Relaxed structures: Ag3Sn with Cu on 2 of 18 Ag sites

The cell and atoms relaxed within their starting symmetry. The learned potential PET-MAD chose the sites of any additives.

The crystal (Ag16Cu2Sn6), relaxed in r2SCAN:
{"group": "P-1", "cell": {"a": 6.981, "b": 7.668, "c": 9.217, "alpha": 78.93, "beta": 86.79, "gamma": 65.33}, "sites": [["Ag", "2i", 0.0276, 0.3601, 0.1381], ["Ag", "2i", 0.1155, 0.6955, 0.5569], ["Ag", "2i", 0.1338, 0.3081, 0.694], ["Ag", "2i", 0.1923, 0.0288, 0.9737], ["Ag", "2i", 0.2201, 0.6388, 0.1111], ["Ag", "2i", 0.3566, 0.7018, 0.7998], ["Ag", "2i", 0.4553, 0.0177, 0.2359], ["Ag", "2i", 0.4712, 0.6369, 0.3618], ["Cu", "2i", 0.3138, 0.9721, 0.528], ["Sn", "2i", 0.0499, 0.9747, 0.2871], ["Sn", "2i", 0.2924, 0.3393, 0.3977], ["Sn", "2i", 0.3875, 0.3056, 0.944]]}
